Relaxed surfaces of Al2MgSiP4 (Pmn21)

Miller indices refer to the conventional cell with roughly a = 7.8 Å, b = 6.7 Å, c = 6.3 Å. A slab's termination, or an adsorbate's site, needn't be the most stable one. Unless it was free, the lattice is the bulk crystal's, which may come from another functional.

A (110) slab (12 Al, 6 Mg, 24 P and 6 Si atoms), relaxed in r2SCAN+rVV10:
48
Lattice="6.3395 0 0 0 10.2665 0 0 0 28.5835" pbc="T T F"
P 0.55 2.444 7.057
Mg 2.973 2.085 7.479
P 3.955 10.082 7.485
Al 6.098 0.477 7.963
P 0.746 5.855 8.282
Si 0.09 3.761 8.791
P 4.13 3.791 8.937
Al 2.948 5.776 8.904
P 0.941 9.41 9.464
Si 3.208 9.551 9.493
Al 0.037 7.291 10.019
P 3.999 7.495 10.004
P 0.83 3.048 10.805
Al 3.205 2.881 10.944
P 3.866 0.613 11.222
Mg 0.076 0.673 11.323
P 0.694 6.64 12.243
Mg 3.231 6.617 12.271
Al 0.049 4.373 12.586
P 4.012 4.248 12.701
Al 3.215 10.203 13.41
P 0.847 10.076 13.557
Si 0.051 8.017 13.913
P 4.142 8.125 14.046
P 0.972 3.415 14.538
Si 3.221 3.522 14.67
P 4.017 1.464 15.027
Al 0.046 1.337 15.173
P 0.843 7.292 15.882
Al 3.219 7.166 15.997
Mg 0.062 4.923 16.313
P 3.864 4.9 16.341
Mg 3.246 0.6 17.26
P 0.697 0.66 17.361
Al 0.035 8.658 17.639
P 4 8.492 17.779
P 0.829 4.045 18.58
Al 3.207 4.248 18.565
Si 0.038 1.989 19.09
P 4.111 2.13 19.119
P 0.96 7.748 19.646
Al 6.118 5.764 19.679
Si 3.26 7.778 19.792
P 3.916 5.685 20.301
Al 2.928 0.796 20.621
P 0.785 1.458 21.098
Mg 6.142 9.454 21.104
P 3.72 9.095 21.527

A (010) slab (8 Al, 4 Mg, 16 P and 4 Si atoms), relaxed in r2SCAN+rVV10:
32
Lattice="6.3395 0 0 0 7.8456 0 0 0 25.6061" pbc="T T F"
P 3.614 0 6.892
P 4.097 3.923 7.432
Mg 5.985 0 7.472
Si 6.156 3.923 7.968
Al 3.277 1.821 8.287
Al 3.277 6.025 8.287
P 0.858 2.053 8.38
P 0.858 5.792 8.38
P 4.008 1.82 10.571
Al 0.035 1.96 10.638
Al 0.035 5.886 10.638
P 4.008 6.025 10.571
P 0.981 0 11.537
Si 3.243 0 11.621
Mg 3.243 3.923 11.716
P 0.711 3.923 11.816
P 3.881 0 13.79
Mg 0.073 0 13.89
Si 0.074 3.923 13.986
P 4.151 3.923 14.07
Al 3.205 1.963 14.968
P 0.838 2.102 15.035
P 0.838 5.743 15.035
Al 3.205 5.883 14.968
P 4.028 1.87 17.226
P 4.028 5.976 17.226
Al 0.107 2.102 17.319
Al 0.107 5.743 17.319
Si 2.986 0 17.638
Mg 2.815 3.923 18.134
P 0.927 0 18.174
P 0.444 3.923 18.714

A (210) slab (16 Al, 8 Mg, 32 P and 8 Si atoms), relaxed in r2SCAN+rVV10:
64
Lattice="6.3395 0 0 0 15.3929 0 0 0 25.8157" pbc="T T F"
P 0.736 12.725 6.839
P 0.868 8.566 7.083
P 0.529 1.15 7.162
P 0.723 4.788 7.234
Mg 2.952 1.02 7.568
Si 2.835 8.673 7.823
Al 2.746 12.551 7.764
Al 2.914 4.89 7.853
P 4.044 6.879 8.229
Mg 0.11 10.722 8.209
Al 0.128 14.481 8.263
Si 0.097 2.942 8.384
Al 0.125 6.76 8.394
P 3.873 10.541 8.363
P 4.132 3.041 8.509
P 4.041 14.357 8.527
P 0.84 2.989 10.52
P 0.957 14.281 10.522
Si 3.203 14.378 10.624
Al 3.204 2.842 10.697
P 0.719 6.844 10.713
Mg 3.266 6.779 10.73
P 0.827 10.538 10.713
Al 3.203 10.612 10.694
P 3.886 0.825 11.736
Mg 0.082 0.905 11.724
P 4.02 12.579 11.681
Al 0.065 4.815 11.772
Si 0.072 8.726 11.787
Al 0.06 12.508 11.784
P 4.031 4.694 11.926
P 4.154 8.812 11.878
P 0.984 4.581 13.937
P 0.861 8.7 13.89
Al 3.229 0.886 14.032
Si 3.241 4.668 14.029
Al 3.235 8.579 14.043
P 0.85 0.815 14.135
Mg 3.252 12.488 14.091
P 0.716 12.568 14.08
Al 0.033 2.782 15.121
P 3.996 2.856 15.102
P 3.888 6.55 15.103
Mg 0.096 6.614 15.086
Al 0.034 10.552 15.118
Si 0.034 14.408 15.192
P 4.01 10.404 15.296
P 4.126 14.506 15.294
P 0.963 10.352 17.307
P 0.872 14.429 17.288
Al 3.294 6.634 17.421
Si 3.267 10.451 17.431
P 0.703 2.852 17.452
Mg 3.28 2.672 17.607
P 0.874 6.514 17.587
Al 3.298 14.305 17.552
Si 6.005 4.721 17.992
Al 6.084 8.503 17.962
Al 5.916 0.842 18.051
Mg 6.122 12.374 18.247
P 3.892 8.605 18.582
P 4.037 4.827 18.733
P 3.698 12.244 18.654
P 3.906 0.669 18.977

A (230) slab (24 Al, 12 Mg, 48 P and 12 Si atoms), relaxed in r2SCAN+rVV10:
96
Lattice="6.3395 0 0 0 27.0069 0 0 0 25.9058" pbc="T T F"
P 0.795 2.882 7.129
P 3.956 7.211 7.062
P 0.553 9.885 7.129
P 4.155 0.64 7.309
Mg 2.974 9.454 7.476
Al 3.029 2.611 7.733
Al 6.09 7.796 7.66
Si 6.227 1.039 7.832
P 3.674 24.046 8.784
P 0.948 6.202 8.884
Si 3.215 6.327 8.941
P 0.752 13.012 8.984
P 3.972 17.351 9.032
Al 0.038 4.049 9.099
P 4.006 4.197 9.064
Si 0.092 10.863 9.083
P 0.602 19.99 9.095
Al 3.321 26.288 9.133
P 0.89 26.56 9.053
P 4.133 10.869 9.207
Mg 6.064 24.266 9.279
Mg 3.046 19.615 9.446
Al 2.957 12.827 9.577
Al 6.129 17.886 9.581
P 0.966 16.268 10.781
P 3.872 7.313 10.874
P 0.835 9.777 10.917
Si 3.229 16.433 10.899
Al 3.231 23.201 10.906
Mg 0.08 7.361 11.012
Al 3.212 9.607 11.019
Al 0.053 14.082 10.978
P 4.016 14.311 10.973
P 4.016 0.491 11.086
Al 0.048 0.619 11.061
P 0.709 2.919 11.107
Mg 3.25 2.899 11.136
Si 0.056 20.878 11.059
P 0.849 22.985 11.123
P 4.133 21.014 11.229
P 0.994 26.334 12.78
Al 3.213 6.263 12.911
Al 0.053 10.725 12.931
Mg 0.082 17.395 12.879
P 3.867 17.399 12.864
P 0.838 19.829 12.906
P 4.016 24.335 12.876
Si 3.251 26.426 12.903
Si 0.082 4 13.003
P 0.846 6.09 13.03
P 4.008 10.596 13
P 0.697 13.026 13.042
Mg 3.252 13.031 13.027
Al 3.222 19.7 12.974
Al 0.043 24.163 12.995
P 4.163 4.091 13.126
P 0.963 9.412 14.677
Mg 0.08 0.52 14.77
P 3.878 0.5 14.799
Al 3.218 2.8 14.845
P 0.846 2.928 14.82
P 4.019 7.44 14.783
Si 3.226 9.548 14.846
P 0.846 16.115 14.933
Al 3.223 16.343 14.928
Al 0.043 20.819 14.887
Mg 3.249 23.064 14.894
Al 0.061 7.225 15
Si 0.059 13.993 15.007
P 4.005 20.649 14.988
P 0.702 23.113 15.032
P 4.135 14.157 15.125
Al 2.96 12.54 16.325
Al 6.127 17.599 16.329
Mg 6.216 10.811 16.459
Mg 2.894 6.16 16.626
P 0.963 19.556 16.699
Al 0.151 4.138 16.773
P 3.772 10.436 16.811
Si 3.262 19.563 16.823
P 0.836 26.229 16.841
Al 3.208 26.377 16.807
P 4.06 3.865 16.853
P 0.802 13.075 16.874
P 3.922 17.413 16.922
Si 0.045 24.099 16.965
P 4.117 24.223 17.022
P 0.504 6.38 17.122
Si 3.057 2.38 18.073
Al 6.199 0.808 18.173
Al 2.921 22.629 18.245
Mg 6.144 20.971 18.429
P 0.986 2.779 18.597
P 3.965 0.537 18.777
P 3.722 20.541 18.777
P 0.786 23.215 18.844

A (120) slab (16 Al, 8 Mg, 32 P and 8 Si atoms), relaxed in r2SCAN+rVV10:
64
Lattice="6.3395 0 0 0 17.0312 0 0 0 25.8787" pbc="T T F"
P 4.154 1.413 7.212
P 0.794 3.657 7.284
P 3.954 7.974 7.724
Si 6.226 1.747 7.776
Al 3.029 3.324 7.857
P 0.581 10.602 8.089
P 3.661 14.697 8.254
Al 6.098 8.471 8.363
Mg 3.026 10.187 8.399
P 0.884 0.132 8.821
Mg 6.049 14.866 8.773
Al 3.315 16.884 8.865
Al 0.038 4.586 9.377
P 4.006 4.743 9.364
P 0.949 6.751 9.411
Si 3.217 6.875 9.49
Si 0.04 11.282 10.142
P 4.116 11.391 10.313
Al 3.219 13.607 10.261
P 0.835 13.367 10.443
P 4.01 0.817 10.949
Al 0.043 0.948 10.941
P 0.703 3.228 11.243
Mg 3.247 3.207 11.266
P 3.863 7.634 11.527
Mg 0.068 7.639 11.659
Al 3.206 9.909 11.919
P 0.829 10.042 11.854
P 4.008 14.493 12.353
Al 0.037 14.302 12.455
P 0.986 16.488 12.495
Si 3.245 16.566 12.626
Si 0.075 4.08 13.253
P 4.156 4.158 13.384
Al 3.207 6.343 13.423
P 0.838 6.153 13.525
P 3.998 10.604 14.024
Al 0.036 10.736 13.959
Mg 3.238 13.006 14.219
P 0.693 13.012 14.351
Mg 0.077 0.408 14.612
P 3.873 0.386 14.636
Al 3.212 2.666 14.938
P 0.84 2.797 14.929
P 4.004 7.279 15.436
Al 0.049 7.039 15.618
P 0.946 9.254 15.566
Si 3.21 9.363 15.737
Si 0.047 13.77 16.389
P 4.119 13.894 16.467
P 0.837 15.902 16.515
Al 3.208 16.059 16.502
Al 0.145 3.762 17.014
P 4.054 3.483 17.058
Mg 2.879 5.779 17.105
Mg 6.196 10.458 17.48
Al 2.928 12.175 17.516
P 0.491 5.949 17.625
P 3.751 10.043 17.79
Al 6.198 0.29 18.021
Si 3.056 1.867 18.102
P 0.784 12.672 18.154
P 3.964 16.988 18.595
P 0.985 2.201 18.666

A (120) slab (16 Al, 8 Mg, 32 P and 8 Si atoms), relaxed in r2SCAN+rVV10:
64
Lattice="6.3395 0 0 0 17.0312 0 0 0 27.5287" pbc="T T F"
P 3.961 0.69 7.055
P 0.563 3.334 7.394
Al 6.091 1.192 7.692
Mg 2.982 2.852 7.707
P 3.908 14.392 8.467
P 0.984 16.494 8.684
Si 3.29 16.502 8.785
Al 6.048 14.617 9.124
Si 0.101 4.087 9.433
P 4.144 4.085 9.586
P 0.755 6.241 9.58
Al 2.96 5.985 10.142
P 3.914 10.565 10.076
Mg 3.297 12.987 10.443
P 0.732 13.042 10.575
Al 6.069 10.909 10.669
P 3.883 0.349 10.825
Mg 0.101 0.422 10.936
Al 3.227 2.602 11.222
P 0.85 2.826 11.156
Al 0.046 7.082 11.671
P 4.01 7.325 11.689
P 0.962 9.277 11.744
Si 3.229 9.442 11.849
Si 0.058 13.873 12.594
P 4.146 13.911 12.667
Al 3.244 16.092 12.713
P 0.866 15.944 12.812
P 4.025 3.422 13.3
Al 0.07 3.552 13.255
P 0.691 5.823 13.616
Mg 3.239 5.828 13.583
Mg 0.07 10.163 13.946
P 3.86 10.169 13.913
P 0.855 12.57 14.228
Al 3.239 12.44 14.274
P 4.036 0.047 14.717
Al 0.074 16.931 14.816
P 0.976 2.081 14.862
Si 3.228 2.118 14.935
Si 0.059 6.549 15.68
P 4.132 6.715 15.785
P 0.84 8.667 15.839
Al 3.216 8.91 15.858
Al 0.057 13.389 16.307
P 4.02 13.165 16.373
Mg 3.27 15.57 16.593
P 0.713 15.642 16.704
Al 2.899 5.082 16.86
P 3.902 2.95 16.954
Mg 0.127 3.004 17.085
Al 6.13 10.007 17.387
P 0.744 5.426 17.453
P 3.924 9.751 17.948
P 0.974 11.907 17.942
Si 3.271 11.904 18.096
Al 2.878 1.375 18.405
Si 0.12 16.521 18.744
P 4.154 16.529 18.844
P 0.738 1.6 19.061
Mg 6.151 13.139 19.821
Al 2.921 14.799 19.837
P 3.732 12.658 20.134
P 0.791 15.302 20.474

A (230) slab (24 Al, 12 Mg, 48 P and 12 Si atoms), relaxed in r2SCAN+rVV10:
96
Lattice="6.3395 0 0 0 27.0069 0 0 0 24.2793" pbc="T T F"
P 3.71 17.242 7.022
P 0.97 26.279 7.003
P 0.807 20.023 7.058
P 4.02 24.199 7.057
P 0.782 6.187 7.223
P 3.952 10.522 7.21
P 0.585 13.177 7.281
P 4.15 3.946 7.371
Mg 6.098 17.762 7.485
Mg 3.031 12.815 7.625
Al 2.848 19.232 7.687
Si 2.977 25.937 7.731
Al 3.023 5.938 7.827
Al 6.093 11.101 7.792
Al 6.21 24.432 7.798
Si 6.229 4.348 7.912
P 0.946 9.484 9.005
Mg 0.075 0.438 9.066
Si 3.214 9.637 9.087
Al 3.224 16.373 9.115
Al 0.098 20.654 9.144
P 3.862 0.407 9.153
Al 3.242 2.715 9.202
P 0.851 2.866 9.188
Al 0.028 7.342 9.237
P 4 7.485 9.177
Si 0.049 14.111 9.238
Mg 3.253 22.965 9.195
P 0.824 16.222 9.279
P 4.035 20.59 9.304
P 4.124 14.187 9.418
P 0.715 23.011 9.446
P 3.864 10.592 11.03
P 0.979 19.51 11.04
P 0.837 13.048 11.072
P 4.012 17.48 11.123
Si 3.236 19.566 11.135
P 4.011 3.731 11.182
Al 0.045 3.913 11.225
P 0.699 6.19 11.228
Mg 0.071 10.637 11.152
Al 3.212 12.901 11.174
Al 0.049 17.321 11.211
P 0.83 26.257 11.21
Al 3.21 26.36 11.221
Mg 3.24 6.177 11.254
Si 0.054 24.144 11.274
P 4.129 24.188 11.297
P 0.959 2.648 12.982
Si 3.224 2.691 13.005
Mg 0.07 20.658 13.025
Al 0.04 0.475 13.058
P 4 0.578 13.069
Si 0.067 7.269 13.144
Al 3.219 9.514 13.068
Al 0.042 13.934 13.105
Mg 3.241 16.198 13.127
P 3.869 20.645 13.051
Al 3.214 22.922 13.054
P 0.842 23.104 13.098
P 4.149 7.325 13.239
P 0.842 9.356 13.156
P 4.007 13.788 13.207
P 0.694 16.244 13.25
P 3.884 3.825 14.833
P 0.955 12.648 14.861
P 0.865 6.245 14.976
P 3.993 10.613 15.001
Si 3.218 12.724 15.041
Al 3.198 19.493 15.042
Mg 0.084 3.87 15.085
Al 3.268 6.181 15.135
P 0.83 19.35 15.102
P 4.02 23.969 15.092
Al 0.072 24.121 15.078
P 0.693 26.428 15.126
Al 0.055 10.462 15.164
Si 0.044 17.198 15.193
Mg 3.245 26.397 15.213
P 4.116 17.351 15.275
Si 3.059 22.487 16.367
Si 6.147 0.899 16.548
Al 3.04 2.403 16.481
Al 2.923 15.734 16.488
Al 6.193 20.897 16.452
Al 6.018 7.603 16.592
Mg 6.201 14.021 16.654
Mg 2.928 9.073 16.794
P 0.98 22.889 16.908
P 3.755 13.658 16.998
P 0.782 16.314 17.07
P 3.952 20.649 17.057
P 0.85 2.636 17.222
P 3.977 6.812 17.221
P 4.14 0.556 17.276
P 0.541 9.593 17.257

A (010) slab (12 Al, 6 Mg, 24 P and 6 Si atoms), relaxed in r2SCAN+rVV10 with the first 18 atoms held:
48
Lattice="6.3395 0 0 0 7.8456 0 0 0 32.2278" pbc="T T F"
P 0.657 3.923 11.824
P 3.826 0 13.782
Mg 0.019 0 13.858
Si 6.338 3.923 13.98
P 4.086 3.923 14.102
Al 3.165 1.941 14.997
P 0.794 2.106 15.014
P 0.794 5.739 15.014
Al 3.165 5.905 14.997
P 3.964 1.817 17.214
Al 6.335 1.982 17.231
Al 6.335 5.864 17.231
P 3.964 6.029 17.214
P 0.916 0 18.125
Si 3.169 0 18.248
P 0.657 3.923 18.446
Mg 3.188 3.923 18.37
P 3.826 0 20.403
P 3.562 0 6.897
P 4.043 3.923 7.422
Mg 5.934 0 7.47
Si 6.102 3.923 7.96
Al 3.226 1.825 8.287
Al 3.226 6.021 8.287
P 0.804 2.055 8.377
P 0.804 5.791 8.377
P 3.951 1.825 10.571
Al 6.319 1.965 10.633
Al 6.319 5.881 10.633
P 3.951 6.02 10.571
P 0.929 0 11.519
Si 3.191 0 11.616
Mg 3.193 3.923 11.74
Mg 0.023 0 20.488
Si 0.021 3.923 20.611
P 4.099 3.923 20.708
Al 3.149 1.958 21.595
Al 3.149 5.887 21.595
P 0.781 2.097 21.657
P 0.781 5.748 21.657
P 3.974 1.868 23.851
Al 0.056 2.098 23.941
Al 0.056 5.747 23.941
P 3.974 5.978 23.851
Si 2.932 0 24.268
P 0.874 0 24.806
Mg 2.765 3.923 24.758
P 0.392 3.923 25.33

A (110) slab (16 Al, 8 Mg, 32 P and 8 Si atoms), relaxed in r2SCAN+rVV10 with the first 24 atoms held:
64
Lattice="6.3395 0 0 0 10.2665 0 0 0 33.6437" pbc="T T F"
Al 3.165 10.198 13.425
P 0.794 10.083 13.544
Si 6.338 8.028 13.926
P 4.086 8.107 14.02
P 0.916 3.433 14.564
Si 3.169 3.512 14.658
P 3.964 1.457 15.039
Al 6.335 1.342 15.159
P 0.794 7.306 15.888
Al 3.165 7.169 15.981
P 3.826 4.902 16.305
Mg 0.019 4.951 16.363
P 0.657 0.642 17.339
Mg 3.188 0.593 17.281
Al 6.335 8.641 17.663
P 3.964 8.504 17.756
Al 3.165 4.202 18.485
P 0.794 4.087 18.605
Si 6.338 2.032 18.986
P 4.086 2.111 19.08
P 0.916 7.704 19.624
Si 3.169 7.783 19.718
P 3.964 5.728 20.099
Al 6.335 5.613 20.219
P 0.499 2.436 7.062
Mg 2.925 2.079 7.467
P 3.901 10.072 7.488
Al 6.047 0.462 7.957
P 0.69 5.847 8.286
Si 0.037 3.753 8.797
P 4.077 3.781 8.932
Al 2.895 5.765 8.898
P 0.889 9.4 9.463
Si 3.155 9.54 9.498
Al 6.324 7.283 10.026
P 3.946 7.482 9.998
P 0.778 3.045 10.811
Al 3.153 2.868 10.937
P 3.811 0.602 11.227
Mg 0.02 0.67 11.311
P 0.637 6.642 12.255
Mg 3.171 6.595 12.255
Al 0 4.371 12.597
P 3.962 4.232 12.691
Al 3.17 1.173 21.047
P 0.792 1.312 20.953
Mg 0.001 9.216 21.389
P 3.807 9.169 21.389
Mg 3.19 4.874 22.333
P 0.641 4.942 22.417
Al 6.322 2.676 22.707
P 3.948 2.499 22.832
P 0.777 8.328 23.645
Al 3.154 8.528 23.618
Si 6.325 6.271 24.146
P 4.059 6.411 24.181
P 0.907 1.763 24.712
Al 6.065 10.045 24.746
Si 3.206 1.791 24.847
P 3.86 9.963 25.357
Al 2.877 5.082 25.687
Mg 6.095 3.465 26.177
P 0.731 5.738 26.156
P 3.669 3.108 26.581
